Relaxed point defects in Cs2In2Sb3 (P21/c)

Each is one defect in a periodic cell, named by the atoms that it adds and removes. Nearby atoms may have rearranged, and its site needn't be the most stable one. Unless it was free, the lattice is the bulk crystal's, which may come from another functional.

One interstitial Li atom (Cs32In32LiSb48, charge +1), relaxed in r2SCAN+rVV10:
113
Lattice="0 -15.1823 0 -15.9114 0 0.0306 0.2093 0 -18.0056" pbc="T T T"
Cs -9.958 -15.035 -17.896
Cs -9.979 -7.433 -17.872
Cs -13.26 -11.116 -17.679
Cs -13.285 -3.527 -17.688
Cs -14.854 -7.365 -16.361
Cs -14.831 -14.705 -16.333
Sb -5.109 -10.96 -16.184
Sb -5.143 -3.397 -16.186
Cs -8.945 -11.154 -16.101
Cs -8.988 -3.576 -16.085
Sb -2.581 -14.669 -15.942
Sb -2.588 -7.09 -15.926
Sb -0.243 -3.383 -15.098
Sb -0.206 -11.044 -15.017
Sb -7.36 -14.908 -14.852
In -2.756 -9.713 -14.872
In -2.841 -2.082 -14.887
Sb -11.71 -13.555 -14.763
In -4.914 -13.402 -14.75
Sb -11.831 -8.87 -14.811
Sb -7.364 -7.323 -14.834
Sb -11.841 -1.235 -14.849
Sb -11.754 -6.009 -14.682
In -4.916 -5.822 -14.738
In -6.333 -2.209 -13.858
In -6.301 -9.807 -13.846
In -1.336 -13.352 -13.702
In -1.351 -5.731 -13.73
Li -14.331 -4.829 -13.547
In -14.292 -1.842 -13.376
In -14.261 -9.556 -13.314
In -9.289 -13.602 -13.177
In -9.257 -6.007 -13.134
Sb -3.887 -9.8 -12.251
In -10.669 -9.672 -12.29
Sb -3.917 -2.193 -12.254
In -10.715 -2.003 -12.301
Sb -3.773 -12.664 -12.202
Sb -8.214 -11.134 -12.173
Sb -3.757 -5.052 -12.202
Sb -8.263 -3.499 -12.17
In -12.827 -13.483 -12.129
Sb -15.383 -14.812 -11.968
Sb -15.31 -7.192 -12
In -12.604 -6.061 -11.901
Sb -13.048 -3.334 -11.171
Sb -13.007 -10.87 -11.072
Cs -6.644 -14.935 -10.916
Cs -6.541 -7.353 -10.915
Sb -10.486 -14.769 -10.842
Cs -0.76 -10.981 -10.763
Sb -10.323 -7.289 -10.761
Cs -0.794 -3.308 -10.692
Cs -2.32 -14.871 -9.338
Cs -2.281 -7.312 -9.349
Cs -5.621 -11.244 -9.118
Cs -5.644 -3.646 -9.121
Cs -10.065 -11.535 -8.871
Cs -10.113 -3.933 -8.89
Cs -13.366 -7.894 -8.553
Cs -13.379 -0.297 -8.635
Cs -14.946 -11.799 -7.205
Sb -5.215 -8.01 -7.18
Cs -14.953 -4.202 -7.202
Sb -5.225 -0.418 -7.188
Cs -9.052 -0.235 -7.089
Cs -9.039 -7.831 -7.037
Sb -2.698 -11.88 -6.919
Sb -2.708 -4.292 -6.935
Sb -0.319 -7.925 -6.009
Sb -0.316 -0.332 -6.021
In -2.863 -9.265 -5.873
In -2.862 -1.673 -5.887
Sb -11.797 -12.996 -5.757
Sb -7.468 -11.67 -5.836
Sb -11.906 -10.132 -5.798
Sb -11.797 -5.39 -5.757
Sb -7.489 -4.081 -5.849
Sb -11.915 -2.525 -5.812
In -5.019 -13.168 -5.741
In -5.031 -5.569 -5.748
In -6.411 -1.605 -4.865
In -6.408 -9.189 -4.85
In -1.444 -13.21 -4.688
In -1.456 -5.612 -4.699
In -14.352 -9.421 -4.32
In -14.354 -1.816 -4.323
In -9.387 -12.988 -4.159
In -9.394 -5.397 -4.151
In -10.772 -9.373 -3.255
Sb -4.002 -9.18 -3.252
In -10.774 -1.775 -3.269
Sb -3.998 -1.6 -3.265
Sb -3.881 -13.915 -3.195
Sb -8.329 -7.871 -3.161
Sb -3.895 -6.312 -3.201
Sb -8.326 -0.283 -3.177
In -12.936 -13.074 -3.137
In -12.944 -5.476 -3.141
Sb -15.481 -11.726 -2.994
Sb -15.488 -4.128 -3.01
Sb -13.098 -8.093 -2.086
Sb -13.097 -0.505 -2.083
Cs -6.743 -11.62 -1.937
Cs -0.864 -7.989 -1.87
Cs -6.754 -4.015 -1.942
Sb -10.576 -11.815 -1.829
Sb -10.587 -4.214 -1.83
Cs -0.854 -0.411 -1.812
Cs -2.424 -11.648 -0.396
Cs -2.442 -4.07 -0.407
Cs -5.733 -7.723 -0.144
Cs -5.73 -0.15 -0.148

One interstitial Li atom (Cs32In32LiSb48, charge -1), relaxed in r2SCAN+rVV10:
113
Lattice="0 -15.1823 0 -15.9114 0 0.0306 0.2093 0 -18.0056" pbc="T T T"
Cs -13.42 -11.076 -17.822
Cs -10.012 -7.657 -17.789
Cs -10.16 -14.901 -17.72
Cs -13.318 -3.605 -17.666
Cs -14.743 -14.641 -16.167
Cs -8.74 -11.214 -16.189
Sb -5.147 -3.425 -16.189
Sb -5.052 -10.951 -16.149
Cs -9.074 -3.497 -16.105
Cs -14.728 -7.431 -16.04
Sb -2.602 -14.724 -15.937
Sb -2.535 -7.115 -15.917
Sb -0.221 -3.45 -14.955
Sb -7.428 -14.893 -14.879
Sb -0.219 -11.119 -14.947
Sb -11.616 -6.116 -14.889
In -2.793 -2.158 -14.888
In -4.943 -13.428 -14.766
Sb -11.792 -9.699 -14.75
In -2.717 -9.716 -14.824
Sb -7.325 -7.339 -14.844
Sb -11.929 -1.314 -14.833
Sb -11.81 -12.712 -14.747
In -4.88 -5.853 -14.742
Li -12.476 -3.807 -13.979
In -6.355 -2.212 -13.884
In -6.298 -9.801 -13.811
In -1.41 -13.405 -13.679
In -1.297 -5.798 -13.667
In -9.419 -13.483 -13.267
In -14.321 -1.832 -13.281
In -14.217 -9.794 -13.184
In -9.318 -6.012 -13.241
In -10.706 -2.009 -12.357
In -12.792 -6.136 -12.262
Sb -3.937 -2.201 -12.27
In -12.859 -13.429 -12.17
Sb -3.836 -12.68 -12.195
Sb -3.89 -9.808 -12.218
In -10.654 -9.746 -12.156
Sb -3.773 -5.07 -12.193
Sb -8.256 -3.528 -12.197
Sb -8.148 -11.172 -12.094
Sb -15.37 -7.376 -11.999
Sb -15.425 -14.764 -11.926
Sb -13.019 -3.43 -11.172
Cs -6.743 -14.939 -10.991
Cs -6.654 -7.339 -10.952
Sb -10.53 -14.743 -10.926
Sb -10.446 -7.215 -10.874
Sb -13.015 -10.93 -10.819
Cs -0.768 -3.354 -10.796
Cs -0.8 -11.059 -10.742
Cs -2.391 -14.913 -9.366
Cs -2.314 -7.327 -9.387
Cs -5.663 -3.638 -9.153
Cs -5.623 -11.236 -9.102
Cs -10.113 -3.949 -8.94
Cs -10.004 -11.61 -8.831
Cs -13.381 -7.786 -8.65
Cs -13.387 -0.316 -8.726
Cs -14.953 -11.803 -7.236
Sb -5.244 -7.99 -7.171
Cs -14.976 -4.168 -7.233
Sb -5.272 -0.415 -7.153
Cs -9.08 -7.828 -7.103
Cs -9.084 -0.246 -7.089
Sb -2.713 -11.875 -6.919
Sb -2.723 -4.288 -6.947
Sb -0.342 -0.337 -6.054
Sb -0.339 -7.913 -6.037
In -2.883 -9.252 -5.877
In -2.893 -1.676 -5.884
Sb -11.815 -12.985 -5.768
Sb -7.465 -11.663 -5.804
Sb -11.939 -10.116 -5.834
Sb -11.818 -5.367 -5.788
Sb -7.498 -4.048 -5.838
Sb -11.927 -2.502 -5.804
In -5.021 -13.163 -5.723
In -5.047 -5.546 -5.744
In -6.425 -9.164 -4.832
In -6.448 -1.573 -4.798
In -1.455 -13.225 -4.708
In -1.466 -5.606 -4.71
In -14.387 -9.41 -4.34
In -14.385 -1.797 -4.332
In -9.411 -12.975 -4.152
In -9.417 -5.383 -4.176
In -10.803 -9.348 -3.295
Sb -3.878 -13.918 -3.176
Sb -3.997 -9.161 -3.245
Sb -8.355 -7.852 -3.162
Sb -3.897 -6.291 -3.195
In -12.974 -5.455 -3.174
In -10.806 -1.79 -3.222
Sb -3.999 -1.605 -3.246
In -12.949 -13.072 -3.15
Sb -8.381 -0.264 -3.107
Sb -15.51 -11.73 -3.036
Sb -15.519 -4.108 -3.025
Sb -13.122 -8.066 -2.123
Sb -13.135 -0.499 -2.079
Cs -6.733 -11.625 -1.924
Cs -6.792 -4.04 -1.909
Sb -10.602 -11.773 -1.839
Cs -0.842 -7.922 -1.755
Sb -10.618 -4.261 -1.835
Cs -0.858 -0.396 -1.716
Cs -2.401 -11.67 -0.332
Cs -2.394 -4.085 -0.321
Cs -5.706 -7.721 -0.117
Cs -5.754 -0.193 -0.13

One interstitial Li atom (Cs32In32LiSb48, atomic moments summing to 0.4 μB), relaxed in r2SCAN+rVV10:
113
Lattice="0 -15.1823 0 -15.9114 0 0.0306 0.2093 0 -18.0056" pbc="T T T"
Cs -9.97 -15.042 -17.89
Cs -9.992 -7.435 -17.854
Cs -13.262 -11.118 -17.655
Cs -13.282 -3.54 -17.653
Cs -14.848 -14.737 -16.279
Cs -14.869 -7.344 -16.3
Sb -5.114 -10.961 -16.193
Sb -5.144 -3.371 -16.187
Cs -8.957 -11.15 -16.086
Sb -2.64 -7.095 -16.019
Cs -8.989 -3.602 -16.049
Sb -2.591 -14.675 -15.941
Sb -0.248 -3.434 -15.071
Sb -0.206 -11.043 -15.017
Sb -7.38 -14.886 -14.873
In -2.754 -9.696 -14.903
In -2.822 -2.093 -14.873
Sb -11.713 -13.569 -14.769
In -4.924 -13.401 -14.753
Sb -11.829 -8.868 -14.79
Sb -7.379 -7.298 -14.833
Sb -11.836 -1.255 -14.844
Sb -11.746 -6.003 -14.662
In -4.925 -5.806 -14.75
In -6.308 -9.783 -13.863
In -6.338 -2.171 -13.862
In -1.348 -13.351 -13.7
In -1.423 -5.821 -13.736
Li -14.315 -4.894 -13.495
In -14.279 -1.887 -13.358
In -14.267 -9.538 -13.308
In -9.295 -13.592 -13.18
In -9.262 -6.01 -13.079
Sb -3.886 -9.779 -12.282
In -10.655 -9.656 -12.266
Sb -3.938 -2.149 -12.256
In -10.721 -2.017 -12.288
Sb -3.783 -12.654 -12.21
Sb -8.204 -11.138 -12.185
Sb -3.79 -5.021 -12.203
Sb -8.249 -3.473 -12.162
In -12.834 -13.494 -12.136
Sb -15.392 -14.829 -11.984
Sb -15.353 -7.187 -12.023
In -12.554 -6.166 -11.841
Sb -13.037 -3.374 -11.166
Sb -13.01 -10.882 -11.082
Cs -6.655 -14.919 -10.932
Cs -6.47 -7.341 -10.931
Sb -10.49 -14.767 -10.846
Cs -0.761 -10.941 -10.793
Cs -0.803 -3.335 -10.766
Sb -10.16 -7.348 -10.671
Cs -2.322 -14.871 -9.362
Cs -2.286 -7.294 -9.39
Cs -5.623 -11.22 -9.134
Cs -5.648 -3.637 -9.132
Cs -10.056 -11.508 -8.889
Cs -10.104 -3.969 -8.906
Cs -13.385 -0.316 -8.665
Cs -13.347 -7.887 -8.609
Cs -14.942 -11.791 -7.229
Sb -5.205 -8.009 -7.176
Cs -14.951 -4.203 -7.231
Sb -5.223 -0.409 -7.187
Cs -9.06 -0.237 -7.096
Cs -9.026 -7.832 -7.023
Sb -2.694 -11.875 -6.92
Sb -2.705 -4.288 -6.934
Sb -0.314 -7.917 -6.018
Sb -0.314 -0.329 -6.027
In -2.855 -9.257 -5.874
In -2.862 -1.669 -5.889
Sb -11.798 -12.988 -5.765
Sb -7.464 -11.666 -5.838
Sb -11.908 -10.123 -5.806
Sb -11.802 -5.392 -5.759
Sb -7.481 -4.075 -5.842
Sb -11.914 -2.527 -5.82
In -5.014 -13.16 -5.742
In -5.025 -5.569 -5.745
In -6.408 -1.596 -4.862
In -6.398 -9.187 -4.845
In -1.439 -13.21 -4.691
In -1.453 -5.61 -4.696
In -14.353 -9.412 -4.324
In -14.356 -1.818 -4.329
In -9.389 -12.982 -4.164
In -9.397 -5.389 -4.153
In -10.774 -9.367 -3.261
In -10.777 -1.777 -3.272
Sb -3.994 -1.594 -3.262
Sb -3.879 -13.909 -3.193
Sb -3.989 -9.179 -3.246
Sb -8.331 -7.865 -3.165
Sb -3.892 -6.31 -3.192
Sb -8.33 -0.278 -3.18
In -12.933 -13.068 -3.142
In -12.942 -5.472 -3.139
Sb -15.479 -11.72 -3
Sb -15.488 -4.124 -3.005
Sb -13.098 -8.09 -2.085
Sb -13.098 -0.501 -2.09
Cs -6.739 -11.62 -1.936
Cs -6.749 -4.014 -1.934
Sb -10.576 -11.809 -1.832
Cs -0.864 -7.974 -1.84
Sb -10.586 -4.211 -1.824
Cs -0.854 -0.405 -1.796
Cs -2.417 -11.649 -0.381
Cs -2.442 -4.063 -0.388
Cs -5.778 -7.739 -0.146
Cs -5.73 -0.142 -0.144
